Relaxed surfaces of GaCo3Fe2 (P-3m1)

Miller indices refer to the conventional cell with roughly a = 4.0 Å, c = 4.9 Å. A slab's termination, or an adsorbate's site, needn't be the most stable one. Unless it was free, the lattice is the bulk crystal's, which may come from another functional.

A (10-12) slab (12 Co, 8 Fe and 4 Ga atoms, net moment 42 μB), relaxed in r2SCAN:
24
Lattice="4.0034 0 0 0 8.5137 0 0 0 20.2597" pbc="T T F"
Ga 0 2.874 6.985
Co 2.002 1.457 7.129
Fe 0 5.695 7.136
Co 2.002 7.109 7.131
Fe 0 0.064 7.195
Co 2.002 4.314 7.197
Ga 2.002 0.045 9.137
Fe 2.002 2.864 9.111
Co 0 4.287 9.105
Fe 2.002 5.728 9.122
Co 0 7.11 9.082
Co 0 1.496 9.152
Fe 0 0.046 11.138
Fe 0 2.911 11.148
Co 2.002 4.278 11.108
Ga 0 5.729 11.122
Co 2.002 1.487 11.155
Co 2.002 7.178 11.178
Fe 2.002 0.079 13.124
Co 0 1.46 13.063
Co 0 4.317 13.13
Fe 2.002 5.71 13.064
Co 0 7.179 13.129
Ga 2.002 2.9 13.275

A (10-12) slab with H added as an adsorbate (24 Co, 16 Fe, 8 Ga and 1 H atoms, net moment 84.1 μB), relaxed in r2SCAN with the first 24 atoms held:
49
Lattice="8.0069 0 0 0 8.5137 0 0 0 20.2597" pbc="T T F"
Ga 0 2.874 5.735
Ga 4.003 2.874 5.735
Fe 0 0.064 5.945
Fe 4.003 0.064 5.945
Co 2.002 1.457 5.879
Co 6.005 1.457 5.879
Co 2.002 4.314 5.947
Co 6.005 4.314 5.947
Fe 0 5.695 5.886
Fe 4.003 5.695 5.886
Co 2.002 7.109 5.881
Co 6.005 7.109 5.881
Co 0 7.11 7.832
Co 4.003 7.11 7.832
Ga 2.002 0.045 7.887
Ga 6.005 0.045 7.887
Co 0 1.496 7.902
Co 4.003 1.496 7.902
Fe 2.002 2.864 7.861
Fe 6.005 2.864 7.861
Co 0 4.287 7.855
Co 4.003 4.287 7.855
Fe 2.002 5.728 7.872
Fe 6.005 5.728 7.872
Fe 0 0.036 9.887
Fe 4.005 0.049 9.885
Co 2.001 1.485 9.899
Co 6.007 1.488 9.9
Fe 4.004 2.908 9.895
Fe 8.006 2.916 9.9
Co 2.001 4.281 9.861
Co 6.003 4.279 9.859
Ga 0 5.725 9.863
Ga 4.008 5.724 9.874
Co 2.001 7.173 9.933
Co 6.004 7.176 9.93
Co 0.006 1.459 11.799
Co 4.014 1.465 11.813
Fe 2.037 5.712 11.823
Fe 6.008 5.697 11.83
Fe 2.002 0.084 11.867
Fe 6.007 0.093 11.867
Co 3.997 4.308 11.88
Co 8.004 4.316 11.909
Co 3.995 7.18 11.885
Co 7.994 7.172 11.901
Ga 1.996 2.893 12.012
Ga 6.013 2.894 12.041
H 7.619 5.721 12.799

A (10-12) slab with H added as an adsorbate (24 Co, 16 Fe, 8 Ga and 1 H atoms, net moment 84.1 μB), relaxed in r2SCAN with the first 24 atoms held:
49
Lattice="8.0069 0 0 0 8.5137 0 0 0 20.2597" pbc="T T F"
Ga 0 2.874 5.735
Ga 4.003 2.874 5.735
Fe 0 0.064 5.945
Fe 4.003 0.064 5.945
Co 2.002 1.457 5.879
Co 6.005 1.457 5.879
Co 2.002 4.314 5.947
Co 6.005 4.314 5.947
Fe 0 5.695 5.886
Fe 4.003 5.695 5.886
Co 2.002 7.109 5.881
Co 6.005 7.109 5.881
Co 0 7.11 7.832
Co 4.003 7.11 7.832
Ga 2.002 0.045 7.887
Ga 6.005 0.045 7.887
Co 0 1.496 7.902
Co 4.003 1.496 7.902
Fe 2.002 2.864 7.861
Fe 6.005 2.864 7.861
Co 0 4.287 7.855
Co 4.003 4.287 7.855
Fe 2.002 5.728 7.872
Fe 6.005 5.728 7.872
Fe 0 0.04 9.881
Fe 4.003 0.047 9.885
Co 2.002 1.488 9.899
Co 6.005 1.488 9.899
Fe 0 2.913 9.891
Fe 4.003 2.912 9.896
Co 2.002 4.282 9.863
Co 6.005 4.282 9.863
Ga 0 5.724 9.861
Ga 4.003 5.724 9.875
Co 2.001 7.173 9.935
Co 6.006 7.173 9.935
Co 0 1.46 11.794
Co 4.003 1.462 11.812
Fe 2.003 5.705 11.841
Fe 6.004 5.705 11.841
Fe 2.001 0.09 11.868
Fe 6.006 0.09 11.868
Co 0 4.29 11.896
Co 4.003 4.318 11.883
Co 0 7.189 11.893
Co 4.003 7.176 11.886
Ga 2.001 2.89 12.029
Ga 6.006 2.89 12.029
H 0 5.73 12.785

A (10-12) slab with H added as an adsorbate (24 Co, 16 Fe, 8 Ga and 1 H atoms, net moment 84.1 μB), relaxed in r2SCAN with the first 24 atoms held:
49
Lattice="8.0069 0 0 0 8.5137 0 0 0 20.2597" pbc="T T F"
Ga 0 2.874 5.735
Ga 4.003 2.874 5.735
Fe 0 0.064 5.945
Fe 4.003 0.064 5.945
Co 2.002 1.457 5.879
Co 6.005 1.457 5.879
Co 2.002 4.314 5.947
Co 6.005 4.314 5.947
Fe 0 5.695 5.886
Fe 4.003 5.695 5.886
Co 2.002 7.109 5.881
Co 6.005 7.109 5.881
Co 0 7.11 7.832
Co 4.003 7.11 7.832
Ga 2.002 0.045 7.887
Ga 6.005 0.045 7.887
Co 0 1.496 7.902
Co 4.003 1.496 7.902
Fe 2.002 2.864 7.861
Fe 6.005 2.864 7.861
Co 0 4.287 7.855
Co 4.003 4.287 7.855
Fe 2.002 5.728 7.872
Fe 6.005 5.728 7.872
Fe 4.002 0.045 9.884
Fe 8.003 0.047 9.878
Co 2.001 1.477 9.917
Co 6.004 1.488 9.9
Fe 0.001 2.909 9.89
Fe 4.001 2.909 9.893
Co 2.003 4.288 9.877
Co 6.005 4.273 9.854
Ga 4.003 5.726 9.871
Ga 8.004 5.725 9.868
Co 2.004 7.177 9.924
Co 6.009 7.177 9.936
Co 3.992 1.454 11.807
Co 7.996 1.465 11.802
Fe 1.986 5.699 11.84
Fe 5.999 5.691 11.812
Fe 1.989 0.078 11.893
Fe 6.002 0.087 11.866
Co 3.99 4.313 11.873
Co 7.998 4.297 11.868
Co 0.01 7.174 11.884
Co 4.048 7.175 11.888
Ga 1.997 2.889 12.045
Ga 5.991 2.895 12.027
H 1.391 7.11 12.873

A (10-12) slab with N added as an adsorbate (24 Co, 16 Fe, 8 Ga and 1 N atoms, net moment 83.8 μB), relaxed in r2SCAN with the first 24 atoms held:
49
Lattice="8.0069 0 0 0 8.5137 0 0 0 20.2597" pbc="T T F"
Ga 0 2.874 5.735
Ga 4.003 2.874 5.735
Fe 0 0.064 5.945
Fe 4.003 0.064 5.945
Co 2.002 1.457 5.879
Co 6.005 1.457 5.879
Co 2.002 4.314 5.947
Co 6.005 4.314 5.947
Fe 0 5.695 5.886
Fe 4.003 5.695 5.886
Co 2.002 7.109 5.881
Co 6.005 7.109 5.881
Co 0 7.11 7.832
Co 4.003 7.11 7.832
Ga 2.002 0.045 7.887
Ga 6.005 0.045 7.887
Co 0 1.496 7.902
Co 4.003 1.496 7.902
Fe 2.002 2.864 7.861
Fe 6.005 2.864 7.861
Co 0 4.287 7.855
Co 4.003 4.287 7.855
Fe 2.002 5.728 7.872
Fe 6.005 5.728 7.872
Co 2.002 4.25 9.836
Fe 0.008 0.048 9.896
Fe 3.995 0.048 9.896
Co 2.002 1.508 9.883
Co 6.005 1.475 9.908
Fe 4.017 2.912 9.879
Fe 7.993 2.911 9.879
Co 6.005 4.296 9.863
Ga 0.013 5.732 9.886
Ga 3.991 5.732 9.887
Co 2.002 7.177 9.911
Co 6.005 7.177 9.954
Co 4.026 1.493 11.801
Co 7.981 1.493 11.803
Fe 2.001 5.517 11.848
Fe 6.004 5.735 11.826
Fe 6.003 0.053 11.879
Fe 2.001 0.282 11.915
Co 4.022 4.282 11.859
Co 7.987 4.283 11.86
Co 0.115 7.184 11.929
Co 3.887 7.185 11.931
Ga 2 2.898 12.042
Ga 6.004 2.898 12.013
N 2.003 7.145 12.659

A (10-12) slab with N added as an adsorbate (24 Co, 16 Fe, 8 Ga and 1 N atoms, net moment 83.3 μB), relaxed in r2SCAN with the first 24 atoms held:
49
Lattice="8.0069 0 0 0 8.5137 0 0 0 20.2597" pbc="T T F"
Ga 0 2.874 5.735
Ga 4.003 2.874 5.735
Fe 0 0.064 5.945
Fe 4.003 0.064 5.945
Co 2.002 1.457 5.879
Co 6.005 1.457 5.879
Co 2.002 4.314 5.947
Co 6.005 4.314 5.947
Fe 0 5.695 5.886
Fe 4.003 5.695 5.886
Co 2.002 7.109 5.881
Co 6.005 7.109 5.881
Co 0 7.11 7.832
Co 4.003 7.11 7.832
Ga 2.002 0.045 7.887
Ga 6.005 0.045 7.887
Co 0 1.496 7.902
Co 4.003 1.496 7.902
Fe 2.002 2.864 7.861
Fe 6.005 2.864 7.861
Co 0 4.287 7.855
Co 4.003 4.287 7.855
Fe 2.002 5.728 7.872
Fe 6.005 5.728 7.872
Fe 0 0.072 9.844
Ga 0 5.713 9.824
Fe 4.003 0.039 9.884
Co 2.008 1.483 9.895
Co 5.999 1.483 9.895
Fe 0 2.886 9.87
Fe 4.003 2.917 9.903
Co 1.993 4.285 9.888
Co 6.013 4.285 9.889
Ga 4.003 5.719 9.887
Co 1.989 7.169 9.953
Co 6.018 7.168 9.952
Co 0 1.457 11.786
Co 4.004 1.465 11.809
Co 0 4.244 11.849
Co 0 7.251 11.834
Fe 2.018 0.089 11.874
Fe 5.99 0.09 11.873
Co 4.004 4.329 11.885
Fe 1.99 5.744 11.947
Fe 6.019 5.743 11.945
Co 4.002 7.167 11.865
Ga 2.004 2.891 12.021
Ga 6.003 2.891 12.021
N 0.001 5.752 12.757

A (10-12) slab (24 Co, 16 Fe and 8 Ga atoms, net moment 83.8 μB), relaxed in r2SCAN with the first 24 atoms held:
48
Lattice="8.0069 0 0 0 8.5137 0 0 0 20.2597" pbc="T T F"
Ga 0 2.874 5.735
Ga 4.003 2.874 5.735
Fe 0 0.064 5.945
Fe 4.003 0.064 5.945
Co 2.002 1.457 5.879
Co 6.005 1.457 5.879
Co 2.002 4.314 5.947
Co 6.005 4.314 5.947
Fe 0 5.695 5.886
Fe 4.003 5.695 5.886
Co 2.002 7.109 5.881
Co 6.005 7.109 5.881
Co 0 7.11 7.832
Co 4.003 7.11 7.832
Ga 2.002 0.045 7.887
Ga 6.005 0.045 7.887
Co 0 1.496 7.902
Co 4.003 1.496 7.902
Fe 2.002 2.864 7.861
Fe 6.005 2.864 7.861
Co 0 4.287 7.855
Co 4.003 4.287 7.855
Fe 2.002 5.728 7.872
Fe 6.005 5.728 7.872
Fe 0 0.047 9.886
Fe 4.003 0.047 9.886
Co 2.002 1.487 9.904
Co 6.005 1.487 9.904
Fe 0.001 2.912 9.898
Fe 4.003 2.912 9.898
Co 2.002 4.277 9.857
Co 6.005 4.278 9.858
Ga 0.001 5.724 9.871
Ga 4.003 5.724 9.871
Co 2.002 7.178 9.925
Co 6.005 7.177 9.927
Co 0.002 1.459 11.812
Co 4.001 1.459 11.812
Fe 2.002 5.708 11.812
Fe 6.005 5.711 11.815
Fe 2.002 0.078 11.871
Fe 6.005 0.076 11.871
Co 0.003 4.315 11.883
Co 4 4.315 11.883
Co 0 7.178 11.878
Co 4.004 7.178 11.878
Ga 2.002 2.895 12.034
Ga 6.005 2.899 12.022
